Relaxed structures: Zn0.4375Cd0.5625Te/MgSe on GaSb(001)

Each layer is strained to the substrate's lattice, and an alloy is one quasirandom cell.

Bulk Zn0.4375Cd0.5625Te, strained in its (001) plane (9 Cd, 16 Te and 7 Zn atoms), relaxed in r2SCAN+rVV10:
32
Lattice="8.6394 0 0 0 8.6394 0 0 0 13.214" pbc="T T T"
Zn 0.036 0.036 0.76
Cd 4.275 0.039 0.78
Zn 0.033 4.284 0.763
Cd 4.273 4.269 0.768
Te 6.58 4.318 2.341
Te 6.58 8.637 2.324
Te 2.052 0.106 2.45
Te 2.046 4.216 2.467
Cd 6.536 2.146 4.104
Zn 2.099 2.15 4.092
Cd 2.106 6.491 4.096
Cd 6.547 6.489 4.102
Te 4.21 2.159 5.648
Te 0.11 2.055 5.807
Te 4.325 6.475 5.787
Te 0.007 6.581 5.941
Zn 0.041 0.039 7.506
Cd 4.275 0.047 7.497
Cd 0.041 4.274 7.483
Cd 4.266 4.268 7.493
Te 6.584 0.118 9.084
Te 2.051 0.004 9.211
Te 6.486 4.218 9.185
Te 2.138 4.323 9.312
Zn 2.102 2.139 10.771
Zn 6.546 2.141 10.767
Zn 2.102 6.507 10.774
Cd 6.558 6.517 10.763
Te 4.325 2.138 12.17
Te 4.224 6.488 12.288
Te 0.005 2.157 12.388
Te 0.115 6.483 12.505

A superlattice of the two layers (14 Cd, 24 Mg, 24 Se, 24 Te and 10 Zn atoms), relaxed in r2SCAN:
96
Lattice="8.6394 0 0 0 8.6394 0 0 0 36.861" pbc="T T T"
Zn 0.027 0.024 0.767
Cd 4.284 0.013 0.76
Zn 0.026 4.296 0.779
Cd 4.284 4.299 0.791
Te 6.576 8.637 2.33
Te 2.058 0.087 2.43
Te 6.586 4.324 2.366
Te 2.044 4.235 2.466
Zn 2.098 2.146 4.068
Cd 6.535 2.145 4.107
Cd 2.105 6.495 4.108
Cd 6.548 6.496 4.114
Te 4.201 2.159 5.639
Te 0.117 2.052 5.801
Te 4.323 6.477 5.794
Te 0.007 6.584 5.951
Zn 0.037 0.043 7.513
Cd 4.266 0.052 7.497
Cd 0.038 4.27 7.483
Cd 4.257 4.265 7.493
Te 6.578 0.123 9.083
Te 2.047 0.007 9.215
Te 6.481 4.22 9.184
Te 2.133 4.325 9.316
Zn 2.1 2.141 10.776
Zn 6.543 2.145 10.767
Zn 2.098 6.512 10.78
Cd 6.553 6.521 10.762
Te 4.322 2.128 12.169
Te 4.22 6.499 12.29
Te 0.002 2.154 12.391
Te 0.11 6.486 12.508
Zn 0.033 0.036 13.985
Cd 4.268 0.04 14.012
Zn 0.032 4.284 13.974
Cd 4.268 4.268 13.961
Te 6.566 4.313 15.533
Te 6.577 0.004 15.554
Te 2.046 0.11 15.688
Te 2.056 4.204 15.668
Zn 2.114 2.163 17.329
Cd 6.508 2.165 17.322
Cd 2.126 6.472 17.301
Cd 6.522 6.471 17.301
Te 4.216 2.16 18.92
Te 0.089 2.164 19.008
Te 4.326 6.477 19.024
Te 0 6.477 19.112
Mg 0.009 0.03 20.742
Mg 4.308 0.026 20.686
Mg 0.01 4.293 20.743
Mg 4.308 4.292 20.688
Se 2.176 0.009 22.148
Se 6.462 0.021 22.121
Se 2.176 4.309 22.147
Se 6.463 4.298 22.12
Mg 2.168 6.479 23.545
Mg 6.474 6.479 23.521
Mg 2.169 2.159 23.566
Mg 6.473 2.16 23.561
Se 4.328 6.478 24.948
Se 8.634 6.479 24.936
Se 0 2.16 24.957
Se 4.323 2.16 24.971
Mg 0.002 4.324 26.361
Mg 4.324 4.324 26.366
Mg 0.001 8.634 26.36
Mg 4.324 8.634 26.364
Se 2.163 4.32 27.769
Se 6.482 4.32 27.77
Se 2.163 8.637 27.768
Se 6.482 8.637 27.768
Mg 2.169 2.158 29.18
Mg 6.477 2.158 29.178
Mg 2.169 6.479 29.181
Mg 6.477 6.479 29.178
Se 0.001 2.157 30.573
Se 4.326 2.158 30.6
Se 0.002 6.48 30.568
Se 4.325 6.479 30.597
Mg -0.001 4.321 31.972
Mg 4.329 4.321 32.015
Mg -0.001 8.635 31.976
Mg 4.328 8.636 32.019
Se 2.141 4.323 33.386
Se 6.507 4.328 33.408
Se 2.142 8.633 33.393
Se 6.506 8.629 33.415
Mg 2.115 2.162 34.782
Mg 6.533 2.162 34.802
Mg 2.117 6.475 34.805
Mg 6.536 6.475 34.844
Se 4.315 2.166 36.084
Se 4.306 6.468 36.124
Se 0.014 2.163 36.288
Se 0.03 6.476 36.327
